Relaxed structures from a DFT study of SiH3(NMe2) adsorbed on α-cristobalite SiO2(101) with 4.9 F per nm²

They can include metastable forms and reference structures, such as a clean host or a free molecule. Learned potentials proposed many of the starting structures, and made any amorphous part.

A slab (C2F8H17NO56Si33), relaxed in r2SCAN+rVV10 with the first 40 atoms held:
117
Lattice="12.8567 0 0 -2.0524 12.6918 0 0 0 29" pbc="T T F"
H 7.08 2.814 5
H 3.353 5.987 5
H -0.375 9.16 5
H 8.755 12.333 5
H 1.73 0.184 5.474
H 10.859 3.357 5.474
H 7.132 6.53 5.474
H 3.405 9.703 5.474
O 5.86 1.102 6.332
O 2.133 4.275 6.332
O 11.262 7.448 6.332
O 7.535 10.621 6.332
Si 6.589 2.542 6.355
Si 2.862 5.715 6.355
Si -0.866 8.888 6.355
Si 8.264 12.061 6.355
Si 2.254 0.294 6.843
O 9.267 0.518 6.773
Si 11.383 3.467 6.843
O 5.539 3.691 6.773
Si 7.656 6.64 6.843
O 1.812 6.864 6.773
Si 3.929 9.813 6.843
O 10.941 10.037 6.773
O 0 2.816 6.898
O 9.129 5.989 6.898
O 5.402 9.162 6.898
O 1.675 12.335 6.898
Si 5.232 0.017 7.345
O 2.383 1.84 7.29
Si 1.505 3.19 7.345
O 11.512 5.013 7.29
Si 10.634 6.363 7.345
O 7.785 8.186 7.29
Si 6.907 9.536 7.345
O 4.058 11.358 7.29
O 7.806 2.577 7.414
O 4.078 5.75 7.414
O 0.351 8.923 7.414
O 9.48 12.096 7.414
Si 9.103 1.718 7.845
Si 5.376 4.891 7.845
Si 1.649 8.064 7.844
Si 10.779 11.238 7.846
O 10.408 2.672 7.866
O 6.68 5.846 7.866
O 2.953 9.019 7.866
O -0.774 12.193 7.865
O 5.268 0.649 8.833
O 1.536 3.816 8.835
O 10.663 6.993 8.834
O 6.936 10.163 8.834
O 8.888 1.127 9.328
O 5.175 4.295 9.33
O 1.446 7.464 9.327
O 10.588 10.649 9.334
Si 4.721 0.359 10.322
O 0.265 2.081 10.313
Si 0.989 3.525 10.325
O 9.384 5.255 10.3
Si 10.112 6.698 10.321
O 5.644 8.439 10.308
Si 6.387 9.874 10.323
O 1.934 11.611 10.302
O 3.669 1.506 10.745
O -0.062 4.673 10.746
O 9.052 7.834 10.749
O 5.341 11.026 10.746
O 10.987 0.615 10.839
Si 9.513 1.267 10.813
Si 5.79 4.44 10.819
Si 2.061 7.608 10.815
Si -1.663 10.785 10.828
O 7.261 3.781 10.882
O 3.531 6.946 10.879
O -0.184 10.142 10.897
O 9.659 2.817 11.245
O 5.932 5.992 11.242
O 2.21 9.16 11.233
Si 12.482 0.98 11.302
Si 8.77 4.153 11.301
Si 5.037 7.326 11.301
Si 1.33 10.502 11.3
O -1.539 12.333 11.274
O 5.933 0.395 11.386
O 2.206 3.57 11.383
O 11.328 6.735 11.381
O 7.603 9.904 11.38
O 8.538 0.49 11.828
Si 3.509 2.719 11.798
O 4.812 3.66 11.831
Si -0.224 5.889 11.797
O 1.078 6.833 11.827
Si 8.904 9.055 11.797
O 10.224 9.97 11.815
Si 5.186 12.238 11.802
F 12.489 1.585 12.755
F 8.806 4.736 12.76
F 5.066 7.9 12.764
F 1.397 11.076 12.764
F 3.298 2.14 13.24
F -0.429 5.315 13.24
F 8.704 8.486 13.244
F 4.98 11.662 13.243
H 8.801 11.916 13.385
H -0.854 9.985 13.96
H -0.379 12.575 13.975
Si 9.284 11.836 14.805
C -1.37 10.167 14.914
C -0.893 12.546 14.944
H 10.691 9.428 15.009
N 10.95 11.509 15.004
H 0.714 0.833 15.119
H 11.036 0.459 15.42
H 8.512 10.737 15.435
H -0.642 9.993 15.716
H -0.132 12.373 15.713

A slab (C2F8H17NO56Si33), relaxed in r2SCAN+rVV10 with the first 40 atoms held:
117
Lattice="12.8567 0 0 -2.0524 12.6918 0 0 0 29" pbc="T T F"
H 7.08 2.814 5
H 3.353 5.987 5
H -0.375 9.16 5
H 8.755 12.333 5
H 1.73 0.184 5.474
H 10.859 3.357 5.474
H 7.132 6.53 5.474
H 3.405 9.703 5.474
O 5.86 1.102 6.332
O 2.133 4.275 6.332
O 11.262 7.448 6.332
O 7.535 10.621 6.332
Si 6.589 2.542 6.355
Si 2.862 5.715 6.355
Si -0.866 8.888 6.355
Si 8.264 12.061 6.355
Si 2.254 0.294 6.843
O 9.267 0.518 6.773
Si 11.383 3.467 6.843
O 5.539 3.691 6.773
Si 7.656 6.64 6.843
O 1.812 6.864 6.773
Si 3.929 9.813 6.843
O 10.941 10.037 6.773
O 0 2.816 6.898
O 9.129 5.989 6.898
O 5.402 9.162 6.898
O 1.675 12.335 6.898
Si 5.232 0.017 7.345
O 2.383 1.84 7.29
Si 1.505 3.19 7.345
O 11.512 5.013 7.29
Si 10.634 6.363 7.345
O 7.785 8.186 7.29
Si 6.907 9.536 7.345
O 4.058 11.358 7.29
O 7.806 2.577 7.414
O 4.078 5.75 7.414
O 0.351 8.923 7.414
O 9.48 12.096 7.414
Si 9.105 1.718 7.847
Si 5.376 4.892 7.845
Si 1.649 8.065 7.845
Si 10.779 11.238 7.846
O 10.407 2.674 7.865
O 6.68 5.846 7.866
O 2.953 9.019 7.866
O -0.773 12.192 7.864
O 5.261 0.639 8.837
O 1.541 3.832 8.828
O 10.666 6.987 8.835
O 6.931 10.162 8.835
O 8.909 1.125 9.333
O 5.171 4.296 9.329
O 1.441 7.472 9.33
O 10.578 10.653 9.334
O 0.221 2.094 10.244
Si 4.697 0.362 10.323
Si 0.96 3.531 10.303
O 9.334 5.282 10.303
Si 10.091 6.71 10.316
O 5.605 8.454 10.302
Si 6.361 9.883 10.318
O 1.899 11.619 10.317
O 3.652 1.522 10.727
O -0.087 4.684 10.72
O 9.053 7.878 10.713
O 5.324 11.048 10.728
Si 9.502 1.283 10.831
Si 5.764 4.451 10.825
Si 2.036 7.618 10.826
Si -1.687 10.809 10.833
O 10.973 0.625 10.921
O 7.231 3.787 10.912
O 3.505 6.957 10.905
O -0.219 10.142 10.919
O 9.639 2.839 11.24
O 5.91 6.006 11.237
O -1.534 12.363 11.245
Si 12.49 1.012 11.289
Si 8.743 4.171 11.309
Si 5.015 7.34 11.306
O 2.177 9.17 11.251
Si 1.294 10.511 11.317
O 5.902 0.398 11.395
O 2.157 3.552 11.386
O 11.294 6.73 11.392
O 7.564 9.904 11.39
O 8.508 0.511 11.831
Si 3.476 2.724 11.79
O 4.765 3.684 11.828
Si -0.251 5.885 11.789
O 1.045 6.838 11.825
Si 8.883 9.073 11.787
O 10.174 10.026 11.823
Si 5.163 12.249 11.797
F 12.578 1.677 12.71
F 8.795 4.75 12.769
F 5.066 7.917 12.767
F 1.349 11.088 12.78
F 3.279 2.131 13.228
F -0.445 5.291 13.225
F 8.696 8.45 13.214
F 4.967 11.657 13.235
H 8.165 11.131 13.932
H 10.537 0.805 14.411
H -0.858 10.481 14.358
H 10.373 9.811 14.572
H 1.53 0.242 14.695
N 10.504 11.903 14.756
Si 8.8 12.114 14.847
C 11.066 10.574 14.928
H 0.136 1.231 15.142
C 0.59 0.247 15.258
H -1.556 10.357 15.98
H 8.197 11.91 16.198
H 0.836 0.1 16.32
